Relaxed structures: Pnma SrHfO3(001) on Fd-3m ZnAl2O4(110)

1 cell of SrHfO3(001) on 1 of ZnAl2O4(110), with [100] along [1-10]; the film is strained by −1.1% and −1.4% in the plane and +0.9% along its normal. The learned potential PET-MAD placed the film on the substrate, for up to three pairs of terminations. DFT then relaxed up to 6 Å on each side of the interface, with the rest of the substrate held and the rest of the film rigid, and the same atoms of each slab alone.

The strained slab of Pnma SrHfO3(001) alone (14 Hf, 42 O and 14 Sr atoms), relaxed in r2SCAN+rVV10:
70
Lattice="5.7 0 0 0 8.0611 0 0 0 33.6" pbc="T T F"
O 3.85 4.902 7.042
O 0.08 1.013 7.09
O 1.873 6.966 7.656
Sr 4.847 6.955 7.923
Hf 1.722 0.891 8.098
Sr 4.786 2.935 8.059
Hf 2.209 5.012 8.057
O 1.981 2.949 8.193
O 3.576 0.678 9.255
O 0.445 5.163 9.414
O 3.219 5.28 9.689
O 0.794 0.734 9.812
O 4.816 2.946 10.563
Hf 4.746 0.934 10.951
Sr 1.851 2.964 10.953
Hf 4.795 4.96 10.972
Sr 1.97 6.977 10.985
O 4.804 6.98 11.37
O 3.176 1.209 12.229
O 3.239 4.624 12.332
O 0.344 1.246 12.583
O 0.343 4.65 12.584
O 1.862 6.979 13.446
Sr 4.66 2.948 13.849
Hf 1.933 0.933 13.875
Hf 1.932 4.964 13.874
Sr 4.905 6.979 13.9
O 2.003 2.948 14.302
O 3.522 0.62 15.167
O 3.521 5.276 15.167
O 0.671 0.62 15.49
O 0.672 5.276 15.491
O 4.854 2.948 16.355
Hf 4.783 0.933 16.782
Sr 1.81 2.948 16.808
Hf 4.782 4.964 16.783
Sr 2.055 6.979 16.757
O 4.711 6.979 17.21
O 3.194 1.247 18.075
O 3.194 4.649 18.074
O 0.344 1.246 18.398
O 0.343 4.65 18.399
O 1.862 6.979 19.262
Hf 1.933 0.933 19.691
Sr 4.66 2.948 19.664
Hf 1.932 4.964 19.69
Sr 4.905 6.979 19.716
O 2.003 2.948 20.117
O 3.522 0.62 20.982
O 3.521 5.276 20.982
O 0.671 0.62 21.306
O 0.672 5.276 21.306
O 4.77 2.942 22.183
Hf 4.824 0.932 22.619
Sr 1.886 2.98 22.589
Hf 4.76 4.964 22.607
Sr 2.021 6.971 22.624
O 4.742 6.976 23.012
O 3.064 1.135 23.74
O 0.591 4.603 23.932
O 3.38 4.758 24.133
O 0.29 1.184 24.307
O 1.875 6.974 25.387
Hf 2.15 0.977 25.464
Hf 1.638 4.91 25.533
Sr 4.782 6.987 25.521
Sr 4.72 2.974 25.645
O 1.991 2.957 25.935
O 3.803 0.855 26.466
O 5.697 5.026 26.562

The interface (28 Al, 14 Hf, 98 O, 14 Sr and 14 Zn atoms), relaxed in r2SCAN+rVV10:
168
Lattice="5.7 0 0 0 8.0611 0 0 0 53.76" pbc="T T F"
O 2.866 4.608 6.778
O 2.851 1.198 7.262
Al 2.853 3.015 7.309
Zn 2.852 5.989 8.087
O 1.526 2.832 8.535
O 4.173 2.827 8.543
O 1.37 7.19 8.533
O 4.332 7.191 8.535
Al 1.566 0.882 8.603
Al 4.135 0.881 8.608
Zn 5.697 3.913 8.668
O 0.002 0.923 9.594
Al 0.001 7.003 9.736
O 2.848 1.16 9.884
Al 2.848 3.041 10.003
O 2.85 4.896 10.04
O 0 5.151 10.042
Zn 0 1.968 11.306
O 1.558 3.135 11.348
O 4.139 3.135 11.348
Al 1.438 5.068 11.315
Al 4.261 5.068 11.315
O 1.243 6.94 11.32
O 4.456 6.94 11.32
Zn 2.85 7.971 11.386
O 2.85 4.924 12.585
O 0 5.153 12.585
Al 2.85 3.023 12.747
Al 0 7.053 12.747
O 0 0.893 12.909
O 2.85 1.122 12.909
Al 1.425 1.008 14.172
Al 4.275 1.008 14.172
O 1.587 2.908 14.172
O 4.113 2.908 14.172
Zn 0 4.03 14.172
Zn 2.85 6.046 14.172
O 1.263 7.168 14.172
O 4.437 7.168 14.172
O 0 0.893 15.435
O 2.85 1.122 15.435
Al 2.85 3.023 15.597
Al 0 7.053 15.597
O 2.85 4.924 15.759
O 0 5.153 15.759
Zn 2.85 0 17.022
Zn 0 2.015 17.022
O 1.587 3.137 17.022
O 4.113 3.137 17.022
Al 1.425 5.038 17.022
Al 4.275 5.038 17.022
O 1.263 6.939 17.022
O 4.437 6.939 17.022
O 2.85 4.924 18.285
O 0 5.153 18.285
Al 2.85 3.023 18.447
Al 0 7.053 18.447
O 0 0.893 18.609
O 2.85 1.122 18.609
Al 1.425 1.008 19.872
Al 4.275 1.008 19.872
O 1.587 2.908 19.872
O 4.113 2.908 19.872
Zn 0 4.03 19.872
Zn 2.85 6.046 19.872
O 1.263 7.168 19.872
O 4.437 7.168 19.872
O 0 0.893 21.135
O 2.85 1.122 21.135
Al 2.85 3.023 21.297
Al 0 7.053 21.297
O 2.85 4.924 21.459
O 0 5.153 21.459
Zn 0.004 1.998 22.73
O 1.573 3.135 22.693
O 4.124 3.13 22.709
Al 1.42 5.045 22.717
Al 4.281 5.046 22.724
O 1.258 6.936 22.723
O 4.447 6.941 22.735
Zn 2.848 8.039 22.716
O 2.852 4.896 23.968
O 5.699 5.141 24.023
Al 2.838 3.007 24.069
Al 0.018 7.043 24.231
O 2.839 1.155 24.278
O 0.005 0.942 24.374
Al 4.245 0.99 25.48
O 1.58 2.913 25.503
Zn 2.824 6.107 25.472
O 1.314 7.21 25.512
O 4.388 7.237 25.523
Al 1.409 0.959 25.617
O 4.177 2.894 25.58
Zn 0.017 4.149 25.683
Al 2.811 3.163 26.738
O 2.986 1.095 26.842
O 3.121 4.918 27.022
O 0.339 1.109 27.207
O 0.295 4.712 27.508
Sr 4.851 6.88 27.904
O 2.405 2.965 28.509
Hf 1.922 0.876 28.641
Hf 1.912 5.067 28.694
Sr 4.988 2.912 28.816
O 1.493 7.006 28.82
O 3.612 0.585 29.786
O 3.592 5.37 29.885
O 0.751 1.271 30.244
O 0.781 4.661 30.339
O 4.458 2.946 31.259
Hf 4.793 0.928 31.479
Hf 4.798 4.969 31.491
Sr 2.017 6.964 31.497
Sr 1.929 2.952 31.677
O 5.068 6.988 31.821
O 3.209 1.037 32.8
O 3.222 4.839 32.833
O 0.342 1.244 33.137
O 0.343 4.648 33.137
O 1.861 6.976 34
Hf 1.931 0.93 34.428
Sr 4.659 2.946 34.403
Hf 1.932 4.961 34.429
Sr 4.904 6.976 34.455
O 2.002 2.946 34.856
O 3.52 0.618 35.721
O 3.52 5.274 35.721
O 0.67 0.618 36.045
O 0.67 5.274 36.044
O 4.853 2.946 36.909
Hf 4.781 0.93 37.337
Hf 4.781 4.961 37.336
Sr 2.054 6.976 37.311
Sr 1.809 2.946 37.362
O 4.71 6.976 37.764
O 3.192 1.245 38.628
O 3.193 4.647 38.629
O 0.342 1.244 38.953
O 0.343 4.648 38.952
O 1.861 6.976 39.816
Hf 1.931 0.93 40.244
Sr 4.659 2.946 40.218
Hf 1.932 4.961 40.245
Sr 4.904 6.976 40.27
O 2.002 2.946 40.671
O 3.52 0.618 41.536
O 3.52 5.274 41.536
O 0.67 0.618 41.86
O 0.67 5.274 41.86
O 4.864 2.947 42.76
Sr 1.781 2.947 43.131
Sr 2.054 6.977 43.143
Hf 4.81 0.923 43.178
Hf 4.81 4.97 43.179
O 4.63 6.977 43.589
O 3.062 1.187 44.302
O 3.063 4.702 44.304
O 0.32 1.126 44.809
O 0.322 4.768 44.808
Hf 2.161 0.983 46.027
Hf 2.162 4.912 46.027
O 1.753 6.979 46.056
Sr 4.924 6.981 46.101
Sr 4.907 2.95 46.246
O 1.712 2.949 46.507
O 3.831 0.885 46.986
O 3.832 5.013 46.985

The strained slab of Pnma SrHfO3(001) alone (14 Hf, 42 O and 14 Sr atoms), relaxed in r2SCAN+rVV10:
70
Lattice="5.7 0 0 0 8.0611 0 0 0 33.6" pbc="T T F"
O 0.054 0.979 7.151
O 0.054 4.915 7.151
O 2.168 6.978 7.631
Sr 4.666 6.977 7.877
Sr 4.648 2.947 8.034
Hf 1.717 0.879 8.116
O 2.105 2.947 8.099
Hf 1.717 5.015 8.115
O 3.546 0.741 9.329
O 3.547 5.153 9.329
O 0.807 0.661 9.83
O 0.807 5.233 9.83
O 4.953 2.947 10.537
Hf 4.767 0.94 10.963
Sr 1.822 2.947 10.996
Hf 4.768 4.953 10.963
Sr 2.103 6.977 11.008
O 4.704 6.977 11.376
O 3.209 1.251 12.274
O 3.21 4.642 12.274
O 0.347 1.244 12.602
O 0.348 4.649 12.601
O 1.866 6.977 13.465
Hf 1.936 0.93 13.893
Sr 4.664 2.946 13.868
Hf 1.937 4.962 13.894
Sr 4.909 6.977 13.919
O 2.007 2.946 14.321
O 3.525 0.618 15.185
O 3.525 5.275 15.185
O 0.675 0.618 15.51
O 0.675 5.275 15.509
O 4.858 2.946 16.373
Hf 4.786 0.93 16.801
Sr 1.814 2.946 16.827
Hf 4.787 4.962 16.801
Sr 2.059 6.977 16.775
O 4.715 6.977 17.229
O 3.197 1.245 18.092
O 3.198 4.647 18.094
O 0.347 1.244 18.418
O 0.348 4.649 18.417
O 1.866 6.977 19.28
Hf 1.936 0.93 19.708
Sr 4.664 2.946 19.683
Hf 1.937 4.962 19.709
Sr 4.909 6.977 19.735
O 2.007 2.946 20.136
O 3.525 0.618 21.001
O 3.525 5.275 21.001
O 0.675 0.618 21.325
O 0.675 5.275 21.324
O 4.869 2.947 22.225
Hf 4.815 0.924 22.643
Sr 1.786 2.947 22.596
Hf 4.815 4.97 22.643
Sr 2.059 6.978 22.607
O 4.635 6.978 23.054
O 3.067 1.188 23.767
O 3.068 4.703 23.769
O 0.325 1.127 24.274
O 0.327 4.769 24.272
Hf 2.166 0.984 25.491
Hf 2.167 4.913 25.492
O 1.758 6.98 25.521
Sr 4.929 6.981 25.566
Sr 4.912 2.95 25.711
O 1.717 2.949 25.971
O 3.837 5.013 26.45
O 3.836 0.885 26.451
